Relaxed structures: P4/mmm NbIr(101) on P41212 TeO2(101)

3 cells of NbIr(101) on 1 of TeO2(101), with [10-1] along [010]; the film is strained by +4.9% and −0.4% in the plane and −2.0% along its normal. The learned potential PET-MAD placed the film on the substrate, for up to three pairs of terminations. DFT then relaxed up to 6 Å on each side of the interface, with the rest of the substrate held and the rest of the film rigid, and the same atoms of each slab alone.

The interface (18 Ir, 18 Nb, 40 O and 20 Te atoms), relaxed in r2SCAN+rVV10:
96
Lattice="4.7759 0 0 0 8.9761 0 0 0 46.08" pbc="T T F"
O 3.868 0.232 6.638
Te 4.733 7.467 6.739
O 0.721 5.413 6.881
O 4.028 2.971 7.139
Te 2.676 1.696 7.468
O 3.372 6.709 7.818
O 1.035 8.15 8.227
Te 0.17 4.393 8.363
O 1.564 3.124 8.619
O 3.112 1.051 9.206
O 1.621 5.573 9.51
Te 2.272 7.318 9.501
Te 4.685 1.395 10.65
O 0.658 7.744 10.811
O 4.13 3.183 10.862
O 3.628 5.796 11.369
Te 2.497 4.29 11.671
O 3.543 0.507 11.874
O 1.155 1.86 12.294
Te 0.109 7.053 12.497
O 1.233 5.567 12.784
O 1.731 8.14 13.308
O 3.044 3.693 13.373
Te 2.279 0.957 13.508
Te 4.667 3.952 14.704
O 0.656 1.215 14.839
O 4.119 5.744 14.904
O 3.62 8.317 15.428
Te 2.497 6.831 15.715
O 3.543 3.049 15.918
O 1.155 4.401 16.338
Te 0.109 0.618 16.541
O 1.233 8.109 16.828
O 1.731 1.705 17.351
O 3.044 6.234 17.417
Te 2.279 3.498 17.552
Te 4.667 6.493 18.748
O 0.656 3.756 18.883
O 4.119 8.285 18.948
O 3.62 1.882 19.471
Te 2.497 0.396 19.759
O 3.543 5.59 19.962
O 1.155 6.942 20.381
Te 0.118 3.185 20.596
O 1.222 1.693 20.914
O 1.733 4.254 21.387
O 2.992 8.714 21.456
Te 2.303 6.039 21.601
Te 4.56 0.086 22.816
O 3.701 1.833 23.035
O 0.935 6.297 23.129
O 3.873 4.317 23.798
Te 2.227 2.68 23.947
O 1.201 1.091 24.091
O 3.668 8.14 24.106
Te 0 5.688 24.664
O 1.345 4.533 25.498
O 2.743 2.465 25.934
Te 1.272 8.431 26.091
O 3.47 5.611 27.036
Nb 2.287 3.957 27.272
Nb 2.598 1.27 27.712
Nb 2.58 7.075 28.044
Ir 0.098 2.75 28.287
Ir 0.309 5.693 28.326
Ir 4.7 8.695 28.313
Ir 2.515 2.736 30.128
Ir 2.521 8.759 30.188
Ir 2.467 5.695 30.272
Nb 0.153 1.254 30.387
Nb 0.064 4.208 30.406
Nb 0.108 7.229 30.459
Nb 1.869 1.226 32.576
Ir 4.257 2.722 32.576
Nb 1.869 4.218 32.576
Ir 4.257 5.714 32.576
Nb 1.869 7.21 32.576
Ir 4.257 8.706 32.576
Nb 3.558 1.226 34.824
Ir 1.17 2.722 34.824
Nb 3.558 4.218 34.824
Ir 1.17 5.714 34.824
Nb 3.558 7.21 34.824
Ir 1.17 8.706 34.824
Nb 0.435 1.22 36.986
Nb 0.435 4.212 36.986
Nb 0.435 7.204 36.986
Ir 2.782 2.718 37.243
Ir 2.782 5.71 37.243
Ir 2.782 8.702 37.243
Ir 0.427 2.723 39.193
Ir 0.427 5.715 39.193
Ir 0.427 8.707 39.193
Nb 2.828 1.222 39.386
Nb 2.828 4.214 39.386
Nb 2.828 7.206 39.386

The slab of P41212 TeO2(101) alone (40 O and 20 Te atoms), relaxed in r2SCAN+rVV10:
60
Lattice="4.7759 0 0 0 8.9761 0 0 0 32" pbc="T T F"
O 3.868 0.232 6.513
Te 4.733 7.467 6.614
O 0.721 5.413 6.756
O 4.028 2.971 7.013
Te 2.676 1.696 7.343
O 3.372 6.709 7.692
O 1.035 8.15 8.101
Te 0.17 4.393 8.237
O 1.564 3.124 8.493
O 3.112 1.051 9.081
O 1.621 5.573 9.385
Te 2.272 7.318 9.375
Te 4.685 1.395 10.524
O 4.13 3.183 10.736
O 0.658 7.744 10.686
O 3.628 5.796 11.243
Te 2.497 4.29 11.546
O 3.543 0.507 11.749
O 1.155 1.86 12.168
Te 0.109 7.053 12.372
O 1.233 5.567 12.659
O 3.044 3.693 13.248
O 1.731 8.14 13.182
Te 2.279 0.957 13.383
Te 4.667 3.952 14.578
O 0.656 1.215 14.714
O 4.119 5.744 14.779
O 3.62 8.317 15.302
Te 2.497 6.831 15.589
O 3.543 3.049 15.793
O 1.155 4.401 16.212
Te 0.109 0.618 16.416
O 1.233 8.109 16.703
O 1.731 1.705 17.226
O 3.044 6.234 17.291
Te 2.279 3.498 17.427
Te 4.667 6.493 18.622
O 0.656 3.756 18.757
O 4.119 8.285 18.823
O 3.62 1.882 19.346
Te 2.497 0.396 19.633
O 3.543 5.59 19.836
O 1.155 6.942 20.256
Te 0.111 3.165 20.479
O 1.236 1.658 20.771
O 1.738 4.27 21.281
O 3.045 8.685 21.316
Te 2.296 6.056 21.468
Te 4.653 0.136 22.62
O 3.996 1.871 22.616
O 0.719 6.397 22.912
O 3.949 4.314 23.522
Te 2.556 3.063 23.77
O 3.441 8.289 23.913
O 0.977 0.721 24.299
Te 0.304 5.761 24.648
O 1.649 4.486 24.977
O 3.091 2.038 25.248
Te 2.336 8.961 25.367
O 1.497 7.212 25.461

The strained slab of P4/mmm NbIr(101) alone (18 Ir and 18 Nb atoms), relaxed in r2SCAN+rVV10:
36
Lattice="4.7759 0 0 0 8.9761 0 0 0 25.6" pbc="T T F"
Nb 2.372 1.191 7.055
Nb 2.372 4.183 7.055
Nb 2.372 7.175 7.055
Ir 4.769 2.687 7.36
Ir 4.769 5.679 7.36
Ir 4.769 8.671 7.36
Ir 2.442 2.688 9.289
Ir 2.442 5.68 9.289
Ir 2.442 8.672 9.289
Nb 0.024 1.191 9.499
Nb 0.024 4.183 9.499
Nb 0.024 7.175 9.499
Nb 1.742 1.191 11.678
Ir 4.13 2.687 11.678
Nb 1.742 4.183 11.678
Ir 4.13 5.679 11.678
Nb 1.742 7.175 11.678
Ir 4.13 8.671 11.678
Nb 3.431 1.191 13.926
Ir 1.044 2.687 13.926
Nb 3.431 4.183 13.926
Ir 1.044 5.679 13.926
Nb 3.431 7.175 13.926
Ir 1.044 8.671 13.926
Nb 0.309 1.186 16.088
Nb 0.309 4.178 16.088
Nb 0.309 7.17 16.088
Ir 2.656 2.683 16.345
Ir 2.656 5.675 16.345
Ir 2.656 8.667 16.345
Ir 0.301 2.688 18.295
Ir 0.301 5.68 18.295
Ir 0.301 8.672 18.295
Nb 2.701 1.187 18.488
Nb 2.701 4.179 18.488
Nb 2.701 7.171 18.488
